Relaxed surfaces of KNaTe2B2O10 (C2)

Miller indices refer to the conventional cell with roughly a = 6.5 Å, b = 8.4 Å, c = 7.2 Å, beta = 117.0°. A slab's termination, or an adsorbate's site, needn't be the most stable one. Unless it was free, the lattice is the bulk crystal's, which may come from another functional.

A (20-1) slab (16 B, 8 K, 8 Na, 80 O and 16 Te atoms), relaxed in r2SCAN with the first 42 atoms held:
128
Lattice="8.3337 0 0 0 12.5916 0 0 0 28.5775" pbc="T T F"
O 1.72 3.765 12.093
O 5.887 10.06 12.093
O 0.601 6.23 12.662
K 2.894 6.23 12.662
B 5.787 6.23 12.662
B 1.62 12.526 12.662
O 4.767 12.526 12.662
K 7.061 12.526 12.662
O 5.887 2.4 13.23
O 1.72 8.695 13.23
O 4.912 5.233 13.435
O 0.745 11.529 13.435
Te 4.159 1.53 13.453
Te 8.326 7.825 13.453
O 2.398 0.74 13.638
O 7.707 4.026 13.612
O 6.565 7.036 13.638
O 3.54 10.321 13.612
Na 1.275 3.066 14.289
O 3.415 3.066 14.289
B 6.741 3.066 14.289
B 2.574 9.361 14.289
Na 5.442 9.361 14.289
O 7.581 9.361 14.289
O 2.398 5.391 14.94
O 6.565 11.687 14.94
O 7.707 2.106 14.966
O 3.54 8.401 14.966
O 4.912 0.898 15.142
Te 4.159 4.602 15.125
O 0.745 7.194 15.142
Te 8.326 10.897 15.125
O 5.887 3.732 15.347
O 1.72 10.027 15.347
B 1.62 6.197 15.916
O 4.767 6.197 15.916
K 7.061 6.197 15.916
O 0.601 12.493 15.916
K 2.894 12.493 15.916
B 5.787 12.493 15.916
O 1.72 2.367 16.484
O 5.887 8.662 16.484
O 3.18 3.401 7.474
K 2.954 0.822 7.912
Na 0.975 3.875 8.019
O 0.042 1.967 8.35
O 2.335 5.652 8.422
O 6.456 12.139 8.438
K 7.193 6.462 8.501
O 5.638 3.978 8.61
O 3.393 8.538 8.622
Te 8.068 10.915 8.61
Te 3.915 4.561 8.682
B 1.999 8.682 8.719
O 1.528 9.957 8.726
O 1.125 7.626 8.879
O 4.838 6.326 9.109
O 0.826 12.279 9.378
B 6.032 0.231 9.504
B 1.706 6.414 9.52
O 4.656 0.212 9.862
O 2.018 2.406 10.027
O 5.951 8.698 9.96
O 4.387 11.385 9.989
Te 0.323 1.517 10.084
O 0.634 5.478 10.105
Te 4.278 7.784 10.186
O 6.776 0.959 10.371
O 7.523 10.444 10.363
O 3.514 4.185 10.494
O 2.626 6.889 10.507
O 7.768 3.142 10.814
Na 5.573 3.274 11.011
B 2.659 3.131 11.124
O 3.423 9.278 11.11
B 6.711 9.375 11.063
Na 1.207 9.84 11.249
O 6.57 5.441 11.627
O 7.755 8.516 11.715
O 2.376 11.747 11.688
O 3.656 2.244 11.777
Te 8.317 4.657 11.804
O 0.766 0.91 11.865
O 4.955 7.182 11.879
Te 4.069 10.889 11.897
Te 8.236 1.538 16.68
O 0.788 5.245 16.698
O 4.933 11.517 16.713
Te 4.15 7.77 16.774
O 7.823 10.184 16.801
O 6.543 0.68 16.89
O 3.588 3.911 16.862
O 2.403 6.986 16.951
Na 5.374 2.587 17.328
B 2.545 3.052 17.515
O 7.59 3.149 17.468
B 6.826 9.296 17.453
Na 1.406 9.153 17.567
O 3.601 9.285 17.763
O 6.793 5.538 18.07
O 7.681 8.242 18.083
O 3.356 1.983 18.215
O 2.609 11.468 18.206
Te 0.111 4.643 18.392
O 4.8 6.949 18.473
Te 4.489 10.91 18.493
O 0.22 1.042 18.588
O 1.784 3.729 18.617
O 6.185 10.021 18.55
O 0.489 12.215 18.715
B 5.873 6.013 19.057
B 1.866 12.196 19.073
O 4.992 0.148 19.2
O 0.671 6.101 19.468
O 5.292 4.801 19.698
O 5.694 2.47 19.852
B 6.166 3.746 19.859
Te 8.081 7.866 19.895
Te 3.901 1.512 19.967
O 7.56 3.889 19.955
O 1.471 8.449 19.967
O 2.289 0.288 20.14
K 3.026 5.965 20.076
O 6.502 6.775 20.156
O 4.208 10.46 20.228
Na 5.141 8.552 20.558
K 7.12 11.605 20.666
O 7.347 9.026 21.104

A (20-1) slab (8 B, 4 K, 4 Na, 40 O and 8 Te atoms), relaxed in r2SCAN with the first 24 atoms held:
64
Lattice="7.5498 0 0 -2.9503 6.9495 0 0 0 28.7829" pbc="T T F"
O -1.079 2.777 12.377
Te 6.243 0.856 12.6
O 3.569 3.527 12.582
O -1.431 5.192 12.758
O 2.978 5.901 12.785
O 4.551 1.083 13.435
B -1.163 3.856 13.435
Na 0.42 6.248 13.435
O 2.051 1.518 14.086
O 0.17 4.132 14.113
O -0.365 1.135 14.289
Te 3.681 2.551 14.271
O 5.36 3.512 14.494
B 0.949 1.314 15.063
O 2.686 3.939 15.063
K 3.952 5.852 15.063
O 1.248 6.233 15.631
O 1.297 0.035 15.837
Te 1.02 4.313 15.854
O 3.847 1.699 16.013
O 0.706 2.408 16.039
B 4.114 0.364 16.69
Na 5.697 2.755 16.69
O -0.672 4.539 16.69
K 3.536 5.935 7.507
O 1.866 3.964 7.916
O -0.507 1.368 8
B 0.351 1.29 8.985
O 1.322 6.203 9.188
O 0.93 0.017 9.334
Na 5.558 2.562 9.429
Te 1.061 4.327 9.478
O 3.643 1.48 9.602
O 0.608 2.445 9.776
O -0.86 4.549 9.803
B 3.982 0.28 10.183
O 4.182 4.974 10.749
O 5.335 0.721 10.891
Te -1.708 5.906 10.966
O 1.866 4.428 11.167
O 0.054 6.656 11.212
K 2.111 2.006 11.58
O 0.37 0.432 11.822
B 3.204 4.758 11.86
O 5.448 0.601 17.32
O 4.421 5.079 17.28
O 2.01 4.453 17.488
Te -1.487 6.053 17.547
O 3.133 0.075 17.778
B 3.314 4.754 18.199
O 0.44 0.38 18.62
K 1.679 2.364 18.783
O -1.043 2.588 18.871
O 3.77 3.584 18.972
Te 6.159 0.698 19.071
O -1.164 5.16 19.219
O 2.991 5.749 19.213
B -0.895 3.771 19.897
O 0.38 3.931 20.394
Na 0.605 6.292 20.549
O 5.447 0.788 20.717
Te 3.796 3.665 20.887
O 5.698 3.637 21
O 3.159 1.981 21.128

A (110) slab (12 B, 6 K, 6 Na, 60 O and 12 Te atoms), relaxed in r2SCAN with the first 40 atoms held:
96
Lattice="7.058 0 0 2.9427 10.1567 0 0 0 29.8514" pbc="T T F"
B 5 3.771 12.148
B 6.472 8.85 12.148
O 3.921 2.709 12.179
O 5.393 7.788 12.179
K 1.471 4.034 12.331
K 2.943 9.113 12.331
O 6.53 1.266 12.544
O 8.002 6.345 12.544
O 5.54 3.967 13.556
O 7.011 9.046 13.556
Na 3.529 1.046 13.788
Na 5 6.125 13.788
B 7.058 1.329 13.985
O 1.165 2.25 14.024
B 8.529 6.407 13.985
O 2.637 7.329 14.024
O 1.999 5.034 14.425
O 3.47 10.113 14.425
O 5.892 1.685 14.835
O 7.364 6.763 14.835
O 3.529 2.802 15.011
O 5 7.88 15.011
Te 5.277 3.432 15.409
Te 6.749 8.51 15.409
Te 1.781 3.394 15.464
Te 3.252 8.472 15.464
O 7.058 3.912 15.784
O 8.529 8.99 15.784
O 3.137 0.113 15.905
O 4.608 5.192 15.905
O 1.518 1.841 16.608
O 2.989 6.92 16.608
B 2.058 0.452 16.912
O 2.45 4.469 16.943
B 3.529 5.531 16.912
O 3.921 9.547 16.943
K 5.587 0.715 17.095
K 7.058 5.794 17.095
O 5.059 3.026 17.308
O 6.53 8.104 17.308
Na 7.841 9.541 8.636
O 2.824 3.561 8.718
Na 6.045 4.25 8.844
O 6.88 2.237 8.911
O 8.477 7.504 8.981
O 3.911 2.773 9.237
O 4.054 5.551 9.237
O 2.727 0.278 9.285
B 2.894 4.818 9.37
O 4.88 8.222 9.508
B 4.619 9.584 9.666
O 1.747 5.089 10.036
O 3.402 10.032 10.101
O 6.462 6.094 10.197
O 5.111 0.826 10.373
Te 6.822 1.724 10.638
Te 3.366 1.49 10.7
Te 4.739 6.686 10.705
Te 8.212 6.881 10.654
O 1.635 2.177 10.934
O 6.072 3.448 11.189
O 2.998 7.117 11.189
O 7.511 8.577 11.209
O 4.441 5.121 11.814
O 2.908 0.043 11.87
O 2.614 0.622 18.325
O 4.097 5.694 18.321
Na 2.405 2.84 18.492
Na 3.781 7.885 18.504
B 5.497 3.112 18.779
O 6.599 4.095 18.848
B 6.935 8.181 18.779
O 7.98 9.217 18.897
O 5.993 1.783 19.234
O 7.547 6.865 19.212
O 3.285 9.766 19.522
O 4.355 3.423 19.644
O 1.919 4.719 19.58
O 5.764 8.434 19.576
Te 2.173 0.09 20.123
Te 3.725 5.163 20.173
Te 7.275 5.22 20.238
Te 5.772 0.153 20.287
O 1.573 2.096 20.422
O 3.101 7.04 20.54
O 5.531 5.795 20.761
O 4.122 0.622 21.01
B 7.496 2.338 21.1
B 8.962 7.347 21.147
O 7.091 3.643 21.446
O 8.676 8.667 21.483
O 8.058 6.363 21.643
O 6.732 1.261 21.657
O 3.403 4.704 21.892
K 5.965 7.864 22.254
K 4.647 2.704 22.534

A (111) slab (16 B, 8 K, 8 Na, 80 O and 16 Te atoms), relaxed in r2SCAN with the first 44 atoms held:
128
Lattice="9.9267 0 0 0.7282 10.5494 0 0 0 28.6042" pbc="T T F"
O 3.796 4.826 11.99
O 4.16 10.101 11.99
Te 7.499 0.679 12.07
O 1.616 2.001 12.058
Te 7.863 5.954 12.07
O 1.98 7.276 12.058
K 4.76 2.682 12.357
K 5.125 7.957 12.357
O 9.323 0.471 12.56
O 9.688 5.746 12.56
O 7.363 4.421 13.16
O 7.728 9.695 13.16
O 7.174 1.923 13.532
O 9.398 3.068 13.523
B 3.546 5.051 13.488
O 7.538 7.198 13.532
O 9.762 8.343 13.523
B 3.91 10.326 13.488
Te 0.596 1.483 13.633
O 2.074 5.17 13.648
Te 0.96 6.757 13.633
O 2.438 10.445 13.648
O 4.002 0.932 13.938
B 7.927 3.195 13.862
O 4.366 6.207 13.938
B 8.291 8.47 13.862
O 4.032 3.842 14.302
O 4.396 9.117 14.302
O 1.861 2.354 14.72
O 2.225 7.629 14.72
Na 6.359 0.269 14.984
Na 6.723 5.544 14.984
O 9.496 1.102 15.251
Te 3.637 2.229 15.331
O 7.68 3.551 15.319
O 9.86 6.376 15.251
Te 4.001 7.504 15.331
O 8.044 8.826 15.319
K 0.898 4.233 15.618
K 1.262 9.507 15.618
O 5.461 2.021 15.821
O 5.825 7.296 15.821
O 3.137 0.696 16.421
O 3.501 5.971 16.421
O 1.054 0.027 7.293
O 2.605 3.044 7.415
O 0.765 5.103 7.818
Na 4.834 2.623 8.186
K 8.006 0.683 8.298
Na 5.688 8.119 8.343
K 8.411 6 8.354
Te 1.928 4.096 8.738
O 7.922 8.573 8.837
O 5.324 0.585 8.893
O 7.593 3.246 8.857
Te 2.146 9.836 8.872
O 5.763 6.007 8.959
O 3.959 9.451 9.2
O 3.742 4.22 9.316
O 1.235 8.359 9.3
O 1.175 2.761 9.84
B 7.383 3.463 10.219
B 7.709 8.757 10.197
O 1.024 0.412 10.317
O 3.217 1.528 10.265
Te 4.448 0.018 10.389
O 5.937 3.652 10.438
Te 4.881 5.301 10.382
O 1.573 5.452 10.382
O 3.596 6.783 10.4
O 6.238 8.93 10.451
B 1.811 1.651 10.645
O 8.218 4.674 10.669
O 8.552 9.96 10.653
O 7.941 2.197 10.937
B 2.351 6.423 10.929
O 8.271 7.483 10.93
Na 10.491 9.009 11.41
Na 0.307 3.879 11.53
O 5.691 0.755 11.623
O 6.046 5.996 11.703
B 9.187 1.336 16.725
B 9.551 6.622 16.731
O 3.295 3.483 16.782
O 5.529 4.567 16.797
O 3.659 8.748 16.785
O 5.884 9.855 16.785
O 7.757 1.429 16.948
Te 6.669 2.996 16.893
Te 7.033 8.302 16.896
O 8.118 6.724 16.963
B 4.089 4.739 17.05
B 4.446 10.019 17.058
O 9.936 2.544 17.218
O 10.325 7.809 17.225
O 9.717 0.159 17.582
O 10.052 5.423 17.567
Na 2.201 1.767 18.095
O 7.735 4.055 18.13
O 8.127 9.35 18.111
Na 2.715 7.083 18.192
O 5.728 2.288 18.412
O 6.101 7.651 18.441
O 3.866 5.109 18.547
O 4.16 10.401 18.512
Te 9.56 3.843 18.605
Te 9.934 9.106 18.617
O 1.463 3.601 19.065
O 1.841 8.876 19.125
B 5.099 2.889 19.526
O 3.706 2.654 19.592
B 5.561 8.262 19.604
B 9.822 1.039 19.843
O 9.127 2.271 19.759
O 9.509 7.536 19.755
O 4.166 8.012 19.769
O 1.598 6.166 19.946
B 10.193 6.307 19.854
O 1.223 0.935 19.951
Te 2.912 4.42 20.005
O 9.342 5.143 20.033
Te 3.286 9.766 20.027
O 9.713 10.424 20.036
K 6.797 5.722 20.104
O 6.031 9.531 20.167
O 5.71 3.501 20.512
K 6.808 1.048 20.754
O 6.37 8.256 20.848

A (100) slab (8 B, 4 K, 4 Na, 40 O and 8 Te atoms), relaxed in r2SCAN with the first 20 atoms held:
64
Lattice="7.058 0 0 0 8.3337 0 0 0 27.0341" pbc="T T F"
O 5.892 2.398 11.672
O 2.45 5.887 11.81
O 4.069 7.707 12.221
O 0.528 0.745 12.324
O 5.059 4.912 12.934
O 1.518 3.54 13.037
O 3.137 1.72 13.448
O 6.752 6.565 13.586
Te 3.806 8.326 14.047
O 5.587 0.601 14.08
B 2.058 2.574 14.08
K 5.587 2.894 14.08
Na 2.058 5.442 14.08
B 5.587 5.787 14.08
O 2.058 7.581 14.08
Te 0.309 8.326 14.114
O 4.421 6.565 14.575
O 0.978 1.72 14.713
O 2.597 3.54 15.124
O 6.114 4.912 15.227
O 5.687 6.553 6.291
Te 0.205 7.377 6.688
Na 5.011 4.615 7.261
O 2.294 0.005 7.474
O 5.952 2.624 7.527
O 2.901 5.638 7.656
K 1.503 2.357 7.907
O 6.56 0.316 7.966
B 5.624 1.466 8.021
O 0.569 6.078 8.118
B 1.789 5.431 8.37
Te 3.725 7.596 8.361
O 4.455 1.153 8.728
O 1.78 4.468 9.349
O 2.817 7.604 10.092
K 0.04 7.454 10.408
O 4.596 6.159 10.544
O 1.044 2.413 10.735
Na 3.685 1.3 11.037
O 3.501 3.465 11.114
Te 5.326 4.414 11.1
B 3.467 6.795 11.218
Te 1.783 4.172 11.259
O 0.145 5.071 11.346
B 0.092 1.895 11.638
O 3.664 0.577 15.925
O 0.09 7.768 15.967
O 1.459 5.707 16.243
O 5.006 2.6 16.315
B 4.007 1.705 16.817
Te 5.726 4.29 16.938
O 0.347 3.319 16.972
Te 2.181 4.077 16.979
O 3.953 4.982 17.001
B 0.573 6.625 16.975
Na 0.687 1.14 17.407
O 2.801 2.286 17.405
O 6.418 5.924 17.634
O 1.154 7.372 17.984
O 4.741 1.061 18.056
O 2.022 4.608 18.733
K 3.627 6.963 18.699
O 5.575 1.968 18.796
O 5.218 3.274 18.782
